Relaxed structures from a DFT study of Hf(OMe)4 adsorbed on bare W(110)

They can include metastable forms and reference structures, such as a clean host or a free molecule. Learned potentials proposed many of the starting structures, and made any amorphous part.

A slab (C4H12HfO4W64), relaxed in r2SCAN+rVV10 with the first 32 atoms held:
85
Lattice="10.9511 0 0 -3.6504 10.3248 0 0 0 31" pbc="T T F"
W 0.913 1.291 5
W 3.65 1.291 5
W 6.388 1.291 5
W 9.126 1.291 5
W 0 3.872 5
W 2.738 3.872 5
W 5.476 3.872 5
W 8.213 3.872 5
W -0.913 6.453 5
W 1.825 6.453 5
W 4.563 6.453 5
W 7.301 6.453 5
W -1.825 9.034 5
W 0.913 9.034 5
W 3.65 9.034 5
W 6.388 9.034 5
W 0 0 7.235
W 2.738 0 7.235
W 5.476 0 7.235
W 8.213 0 7.235
W -0.913 2.581 7.235
W 1.825 2.581 7.235
W 4.563 2.581 7.235
W 7.301 2.581 7.235
W -1.825 5.162 7.235
W 0.913 5.162 7.235
W 3.65 5.162 7.235
W 6.388 5.162 7.235
W -2.738 7.744 7.235
W 0 7.744 7.235
W 2.738 7.744 7.235
W 5.476 7.744 7.235
W 6.405 9.059 9.439
W 0.916 1.295 9.479
W 3.652 1.283 9.47
W 6.39 1.291 9.47
W 9.123 1.298 9.475
W -0.009 3.871 9.47
W 2.731 3.862 9.462
W 5.462 3.885 9.489
W 8.191 3.885 9.488
W 1.842 6.442 9.486
W 4.556 6.443 9.49
W -0.913 6.456 9.47
W 7.303 6.459 9.47
W -1.816 9.032 9.477
W 0.933 9.018 9.489
W 3.655 9.037 9.47
W 5.483 0 11.63
W 8.213 0.014 11.644
W 4.554 2.545 11.608
W 1.808 2.553 11.613
W 7.295 2.567 11.638
W 10.024 2.577 11.645
W 0.881 5.143 11.607
W 9.124 5.165 11.627
W -2.72 7.745 11.645
W -0.011 7.736 11.635
W 5.529 7.809 11.573
W -0.909 10.311 11.647
W 7.292 10.313 11.629
W 3.603 5.106 11.734
W 6.408 5.176 11.819
W 2.751 7.779 11.815
O 3.592 5.119 13.828
O 6.272 5.264 13.899
O 2.876 7.693 13.912
Hf 4.817 6.817 14.048
H 1.619 5.337 14.434
H 2.287 3.679 14.512
H 5.545 3.456 14.616
H 7.319 3.64 14.615
H 2.699 9.656 14.566
C 2.511 4.739 14.667
H 1.235 8.653 14.714
C 6.37 4.157 14.788
C 2.325 8.653 14.807
O 5.396 7.797 15.593
H 2.788 4.907 15.714
H 6.338 4.524 15.819
H 2.614 8.395 15.83
H 6.663 9.409 15.767
C 5.95 8.829 16.36
H 5.163 9.503 16.715
H 6.469 8.415 17.23

A slab (C4H12HfO4W64), relaxed in r2SCAN+rVV10 with the first 32 atoms held:
85
Lattice="10.9511 0 0 -3.6504 10.3248 0 0 0 31" pbc="T T F"
W 0.913 1.291 5
W 3.65 1.291 5
W 6.388 1.291 5
W 9.126 1.291 5
W 0 3.872 5
W 2.738 3.872 5
W 5.476 3.872 5
W 8.213 3.872 5
W -0.913 6.453 5
W 1.825 6.453 5
W 4.563 6.453 5
W 7.301 6.453 5
W -1.825 9.034 5
W 0.913 9.034 5
W 3.65 9.034 5
W 6.388 9.034 5
W 0 0 7.235
W 2.738 0 7.235
W 5.476 0 7.235
W 8.213 0 7.235
W -0.913 2.581 7.235
W 1.825 2.581 7.235
W 4.563 2.581 7.235
W 7.301 2.581 7.235
W -1.825 5.162 7.235
W 0.913 5.162 7.235
W 3.65 5.162 7.235
W 6.388 5.162 7.235
W -2.738 7.744 7.235
W 0 7.744 7.235
W 2.738 7.744 7.235
W 5.476 7.744 7.235
W 0.903 1.293 9.476
W 3.648 1.285 9.471
W 6.373 1.304 9.483
W 9.117 1.297 9.476
W -0.002 3.871 9.466
W 2.753 3.861 9.489
W 5.463 3.881 9.497
W 8.196 3.882 9.483
W 1.846 6.439 9.474
W 4.578 6.442 9.488
W -0.903 6.452 9.463
W 7.306 6.457 9.471
W -1.826 9.035 9.477
W 0.917 9.025 9.463
W 3.65 9.036 9.466
W 6.382 9.043 9.477
W 8.202 0.022 11.647
W 1.78 2.562 11.611
W 7.276 2.598 11.65
W 10.014 2.585 11.647
W -1.781 5.173 11.615
W 0.904 5.156 11.625
W 0.015 7.733 11.627
W -2.721 7.773 11.61
W 2.741 7.754 11.625
W 5.478 7.792 11.611
W -0.934 10.299 11.61
W 1.83 10.279 11.615
W 10.934 0.012 11.651
W 4.525 2.497 11.754
W 3.629 5.178 11.763
W 6.453 5.226 11.754
O 4.257 2.275 13.88
O 3.638 5.169 13.942
O 6.579 5.544 13.882
Hf 5.27 4.015 14.223
H 3.211 0.556 14.328
H 7.851 7.101 14.337
H 4.989 0.409 14.411
H 8.584 5.473 14.405
C 4.137 1.072 14.616
H 1.694 5.347 14.61
C 7.675 6.054 14.618
H 2.663 6.841 14.653
C 2.687 5.759 14.818
H 4.107 1.307 15.684
H 7.447 5.995 15.687
H 2.966 5.547 15.856
O 5.873 3.579 15.996
H 6.562 1.998 17.116
C 6.523 3.091 17.135
H 7.549 3.469 17.181
H 5.994 3.407 18.038

The free adsorbate (C4H12HfO4), relaxed in r2SCAN+rVV10:
21
C4H12HfO4
Hf 0 0 0
C -2.299 -2.133 1.05
O -1.332 -1.235 0.608
H -2.367 -2.122 2.143
H -3.282 -1.873 0.643
H -2.056 -3.152 0.732
C 2.319 -1.629 -1.705
O 1.344 -0.943 -0.989
H 2.389 -1.246 -2.728
H 3.299 -1.516 -1.23
H 2.083 -2.697 -1.754
C -1.411 2.27 -1.948
O -0.817 1.315 -1.129
H -0.976 2.243 -2.953
H -1.264 3.275 -1.539
H -2.487 2.09 -2.036
C 1.391 1.491 2.604
O 0.805 0.864 1.509
H 0.953 1.126 3.538
H 2.468 1.297 2.631
H 1.239 2.575 2.555

A slab (C4H12HfO4W64), relaxed in rev-vdW-DF2 with the first 32 atoms held:
85
Lattice="10.9873 0 0 -3.6624 10.3589 0 0 0 31.1023" pbc="T T F"
W 0.916 1.295 5.016
W 3.662 1.295 5.016
W 6.409 1.295 5.016
W 9.156 1.295 5.016
W 0 3.885 5.016
W 2.747 3.885 5.016
W 5.494 3.885 5.016
W 8.24 3.885 5.016
W -0.916 6.474 5.016
W 1.831 6.474 5.016
W 4.578 6.474 5.016
W 7.325 6.474 5.016
W -1.831 9.064 5.016
W 0.916 9.064 5.016
W 3.662 9.064 5.016
W 6.409 9.064 5.016
W 0 0 7.259
W 2.747 0 7.259
W 5.494 0 7.259
W 8.24 0 7.259
W -0.916 2.59 7.259
W 1.831 2.59 7.259
W 4.578 2.59 7.259
W 7.325 2.59 7.259
W -1.831 5.179 7.259
W 0.916 5.179 7.259
W 3.662 5.179 7.259
W 6.409 5.179 7.259
W -2.747 7.77 7.259
W 0 7.77 7.259
W 2.747 7.77 7.259
W 5.494 7.77 7.259
W 0.92 1.299 9.506
W 3.664 1.287 9.498
W 6.411 1.296 9.497
W 9.152 1.301 9.502
W -0.01 3.883 9.497
W 2.74 3.873 9.492
W 5.479 3.9 9.518
W 8.217 3.898 9.516
W -0.915 6.477 9.498
W 1.85 6.464 9.515
W 4.571 6.464 9.517
W 7.326 6.479 9.498
W 0.937 9.046 9.517
W -1.822 9.06 9.504
W 3.667 9.065 9.498
W 6.427 9.09 9.464
W 4.566 2.549 11.643
W 0.881 5.156 11.64
W 5.547 7.833 11.608
W 5.503 0.002 11.662
W 8.243 0.018 11.675
W 1.812 2.56 11.651
W 7.317 2.576 11.669
W 10.058 2.587 11.678
W -1.833 5.185 11.66
W -2.727 7.774 11.677
W -0.01 7.76 11.668
W -0.91 10.345 11.68
W 7.318 10.35 11.662
W 3.614 5.12 11.766
W 6.426 5.195 11.844
W 2.762 7.801 11.839
O 3.607 5.118 13.868
O 6.309 5.289 13.936
O 2.889 7.725 13.948
Hf 4.831 6.837 14.085
H 2.317 3.642 14.54
H 1.631 5.306 14.511
H 7.421 3.686 14.638
H 2.561 9.68 14.601
H 5.64 3.461 14.692
C 2.539 4.708 14.719
C 6.458 4.188 14.835
H 1.176 8.553 14.776
C 2.271 8.642 14.854
O 5.45 7.844 15.608
H 2.835 4.853 15.773
H 6.756 9.441 15.755
H 6.447 4.567 15.872
H 2.598 8.411 15.881
C 6.049 8.86 16.371
H 5.282 9.549 16.765
H 6.596 8.424 17.224

A slab (C4H12HfO4W64), relaxed in vdW-DF2 with the first 32 atoms held:
85
Lattice="11.2424 0 0 -3.7475 10.5994 0 0 0 31.8246" pbc="T T F"
W 0.937 1.325 5.133
W 3.747 1.325 5.133
W 6.558 1.325 5.133
W 9.369 1.325 5.133
W 0 3.975 5.133
W 2.811 3.975 5.133
W 5.622 3.975 5.133
W 8.431 3.975 5.133
W -0.937 6.625 5.133
W 1.873 6.625 5.133
W 4.684 6.625 5.133
W 7.495 6.625 5.133
W -1.874 9.274 5.133
W 0.937 9.274 5.133
W 3.747 9.274 5.133
W 6.558 9.274 5.133
W 0 0 7.427
W 2.811 0 7.427
W 5.622 0 7.427
W 8.431 0 7.427
W -0.937 2.65 7.427
W 1.873 2.65 7.427
W 4.684 2.65 7.427
W 7.495 2.65 7.427
W -1.874 5.299 7.427
W 0.937 5.299 7.427
W 3.747 5.299 7.427
W 6.558 5.299 7.427
W -2.811 7.95 7.427
W 0 7.95 7.427
W 2.811 7.95 7.427
W 5.622 7.95 7.427
W 0.941 1.33 9.73
W 3.749 1.317 9.721
W 6.56 1.326 9.718
W 9.365 1.332 9.724
W -0.01 3.974 9.719
W 2.804 3.963 9.716
W 5.605 3.993 9.745
W 8.406 3.991 9.74
W -0.937 6.627 9.719
W 1.896 6.614 9.743
W 7.494 6.631 9.725
W -1.864 9.272 9.727
W 0.961 9.255 9.741
W 3.754 9.274 9.725
W 6.577 9.302 9.686
W 4.676 6.613 9.753
W 5.633 0.002 11.933
W 8.438 0.019 11.945
W 1.852 2.615 11.924
W 4.67 2.606 11.914
W 7.485 2.636 11.94
W -1.874 5.308 11.932
W 0.902 5.272 11.91
W -0.008 7.937 11.943
W -2.79 7.96 11.946
W 5.675 8.015 11.899
W 7.487 10.59 11.935
W 10.291 2.648 11.952
W -0.931 10.586 11.954
W 3.689 5.226 12.057
W 6.593 5.315 12.133
W 2.818 7.997 12.131
O 3.72 5.234 14.212
O 6.478 5.458 14.285
O 2.986 7.908 14.304
Hf 4.947 6.996 14.446
H 2.536 3.682 14.942
H 1.789 5.302 15.026
H 5.957 3.616 15.149
H 7.704 3.968 15.075
C 2.722 4.741 15.141
H 2.501 9.8 15.065
H 1.217 8.57 15.192
C 6.716 4.399 15.251
C 2.293 8.744 15.268
O 5.606 8.009 15.988
H 6.53 9.865 16.122
H 3.097 4.861 16.162
H 6.677 4.827 16.257
H 2.644 8.49 16.271
C 6.282 9.007 16.753
H 7.205 8.595 17.169
H 5.642 9.341 17.575
